Relaxed point defects in Fe5CoSc3 (P-3m1)

Each is one defect in a periodic cell, named by the atoms that it adds and removes. Nearby atoms may have rearranged, and its site needn't be the most stable one. Unless it was free, the lattice is the bulk crystal's, which may come from another functional.

One Sc vacancy (Co8Fe40Sc23, net moment 85.3 μB), relaxed in r2SCAN:
71
Lattice="-9.9803 0 0 4.9901 -8.6432 0 14.9704 -8.6432 12.1041" pbc="T T T"
Fe 4.99 -8.636 0.012
Fe -2.501 -4.325 0.012
Fe 2.501 -4.325 0.012
Sc 0 -5.763 0.504
Sc -7.484 -1.44 0.504
Sc -2.496 -1.44 0.504
Sc -4.99 -5.762 0.655
Fe 0 -10.078 2.025
Fe 4.99 -10.078 2.046
Fe -3.706 -7.956 2.028
Fe 3.706 -7.956 2.028
Fe -1.242 -7.926 2.025
Fe 1.242 -7.926 2.025
Fe -2.447 -5.777 2.028
Fe 2.447 -5.777 2.028
Fe -6.248 -3.552 2.028
Fe -3.732 -3.552 2.028
Fe -1.252 -3.604 2.046
Fe 1.252 -3.604 2.046
Sc 2.509 -10.092 3.551
Sc 7.471 -10.092 3.551
Sc 0 -5.746 3.551
Co 0 -11.476 4.046
Co 4.99 -11.524 4.046
Co -2.453 -7.227 4.046
Co 2.453 -7.227 4.046
Sc 0 -8.643 4.543
Sc 4.99 -8.451 4.479
Sc -2.661 -4.417 4.479
Sc 2.661 -4.417 4.479
Fe 3.743 -10.804 6.028
Fe 6.237 -10.804 6.028
Fe 0 -4.321 6.028
Fe 9.98 -12.959 6.084
Fe 8.732 -10.807 6.054
Fe 11.229 -10.807 6.054
Fe 2.498 -8.642 6.054
Fe 7.482 -8.642 6.054
Fe 1.25 -6.48 6.054
Fe 3.737 -6.485 6.084
Fe 6.243 -6.485 6.084
Fe 8.73 -6.48 6.054
Sc 7.484 -12.964 7.547
Sc 12.476 -12.964 7.547
Sc 4.99 -8.644 7.547
Sc 9.98 -8.643 7.562
Co 9.98 -14.405 8.072
Co 2.5 -10.086 8.056
Co 7.481 -10.086 8.056
Co 0 -5.757 8.056
Sc 4.99 -11.524 8.555
Sc 9.98 -11.526 8.573
Sc 2.497 -7.202 8.573
Sc 7.483 -7.202 8.573
Fe 9.98 -15.842 10.089
Fe 6.24 -13.682 10.068
Fe 8.736 -13.687 10.089
Fe 11.224 -13.687 10.089
Fe 13.721 -13.682 10.068
Fe 7.483 -11.528 10.068
Fe 12.477 -11.528 10.068
Fe 3.746 -9.363 10.068
Fe 6.234 -9.363 10.068
Fe 8.731 -9.365 10.067
Fe 11.23 -9.365 10.067
Fe 9.98 -7.2 10.067
Sc 12.464 -15.839 11.61
Sc 17.477 -15.839 11.61
Sc 9.98 -11.538 11.61
Sc 14.97 -11.524 11.606
Fe 9.98 -8.643 12.091

One Fe vacancy (Co8Fe39Sc24, net moment 82.2 μB), relaxed in r2SCAN:
71
Lattice="-9.9803 0 0 4.9901 -8.6432 0 14.9704 -8.6432 12.1041" pbc="T T T"
Fe -4.998 -8.626 0.001
Fe -0.001 -8.643 0.005
Fe -2.514 -4.323 0.001
Fe 2.464 -4.303 0.037
Sc -4.986 -5.764 0.53
Sc 0.001 -5.766 0.506
Sc -7.481 -1.44 0.506
Sc -2.488 -1.445 0.51
Fe 0.003 -10.081 2.043
Fe 4.991 -10.081 2.037
Fe -1.25 -7.922 2.035
Fe 1.247 -7.926 2.043
Fe 3.743 -7.923 2.039
Fe 6.238 -7.921 2.038
Fe -2.496 -5.763 2.038
Fe 2.5 -5.769 2.025
Fe -6.229 -3.602 2.025
Fe -3.742 -3.602 2.039
Fe -1.249 -3.604 2.037
Fe 1.246 -3.601 2.035
Sc 2.496 -10.084 3.543
Sc 7.487 -10.081 3.541
Sc -0.001 -5.765 3.541
Sc 4.992 -5.763 3.546
Co 4.991 -11.525 4.046
Co 9.981 -11.525 4.049
Co 2.496 -7.203 4.049
Co 7.484 -7.202 4.052
Sc 0 -8.643 4.543
Sc 4.991 -8.646 4.546
Sc -2.492 -4.321 4.546
Sc 2.496 -4.322 4.541
Fe 6.24 -10.809 6.05
Fe 6.242 -6.485 6.044
Fe 0.006 -4.321 6.05
Fe 9.981 -12.961 6.062
Fe 1.247 -10.801 6.052
Fe 3.746 -10.806 6.058
Fe 8.734 -10.807 6.052
Fe 2.492 -8.644 6.052
Fe 7.484 -8.647 6.059
Fe 1.251 -6.482 6.052
Fe 3.739 -6.485 6.062
Fe 8.735 -6.48 6.059
Sc 7.493 -12.969 7.543
Sc 12.48 -12.959 7.562
Sc 4.988 -8.65 7.562
Sc 9.977 -8.642 7.56
Co 4.993 -5.764 8.038
Co 2.497 -10.085 8.054
Co 7.488 -10.096 8.061
Co 0.012 -5.758 8.061
Sc 5.003 -11.532 8.56
Sc 9.991 -11.503 8.551
Sc 2.482 -7.222 8.551
Sc 7.483 -7.201 8.568
Fe 11.23 -13.68 10.036
Fe 4.987 -7.207 10.036
Fe 13.716 -13.685 10.072
Fe 16.19 -13.687 10.072
Fe 7.473 -11.5 10.072
Fe 12.462 -11.522 10.063
Fe 3.734 -9.353 10.063
Fe 6.234 -9.358 10.072
Fe 8.741 -9.372 10.072
Fe 11.227 -9.363 10.071
Fe 9.992 -7.205 10.072
Sc 17.451 -15.877 11.621
Sc 12.466 -15.841 11.604
Sc 10 -11.496 11.621
Sc 14.972 -11.525 11.599

One Co vacancy (Co7Fe40Sc24, net moment 82.4 μB), relaxed in r2SCAN:
71
Lattice="-9.9803 0 0 4.9901 -8.6432 0 14.9704 -8.6432 12.1041" pbc="T T T"
Fe -2.493 -4.32 0.001
Fe 2.493 -4.32 0.001
Fe -4.99 0 -0.001
Fe 0 -0.002 0.001
Sc -4.99 -5.762 0.501
Sc 0 -5.764 0.503
Sc -7.483 -1.439 0.503
Sc -2.497 -1.439 0.503
Fe 0 -10.083 2.036
Fe 4.99 -10.083 2.035
Fe -1.247 -7.923 2.036
Fe 1.247 -7.923 2.036
Fe 3.742 -7.924 2.037
Fe 6.238 -7.924 2.037
Fe -2.494 -5.762 2.037
Fe 2.494 -5.762 2.037
Fe -3.741 -3.6 2.037
Fe -1.248 -3.601 2.035
Fe 1.248 -3.601 2.035
Fe 3.741 -3.6 2.037
Sc 2.497 -10.085 3.538
Sc 7.483 -10.085 3.538
Sc 0 -5.76 3.538
Sc 4.99 -5.762 3.538
Co 4.99 -11.524 4.047
Co 9.98 -11.519 4.044
Co 2.49 -7.205 4.044
Co 7.49 -7.205 4.044
Sc 0 -8.643 4.542
Sc 4.99 -8.645 4.545
Sc -2.494 -4.321 4.545
Sc 2.494 -4.321 4.545
Fe 3.747 -6.48 6.024
Fe 6.234 -6.48 6.024
Fe 4.99 -4.326 6.024
Fe 4.99 -12.964 6.054
Fe 3.743 -10.804 6.054
Fe 6.237 -10.804 6.054
Fe 8.729 -10.811 6.06
Fe 11.231 -10.811 6.06
Fe 2.503 -8.643 6.06
Fe 7.478 -8.643 6.06
Fe 1.252 -6.476 6.06
Fe 8.728 -6.476 6.06
Sc 7.454 -12.947 7.56
Sc 12.507 -12.947 7.56
Sc 4.99 -8.679 7.56
Sc 9.98 -8.643 7.555
Co 2.494 -10.083 8.059
Co 7.486 -10.083 8.059
Co 0 -5.763 8.059
Sc 4.99 -11.524 8.574
Sc 9.98 -11.495 8.564
Sc 2.47 -7.217 8.564
Sc 7.51 -7.217 8.564
Fe 6.243 -13.692 10.06
Fe 8.72 -13.678 10.105
Fe 11.241 -13.678 10.105
Fe 13.718 -13.692 10.06
Fe 7.494 -11.525 10.06
Fe 12.466 -11.525 10.06
Fe 3.739 -9.355 10.06
Fe 6.241 -9.355 10.06
Fe 8.734 -9.362 10.067
Fe 11.226 -9.362 10.067
Fe 4.99 -7.217 10.105
Fe 9.98 -7.205 10.067
Sc 12.477 -15.847 11.599
Sc 17.464 -15.847 11.599
Sc 9.98 -11.523 11.599
Sc 14.97 -11.524 11.603
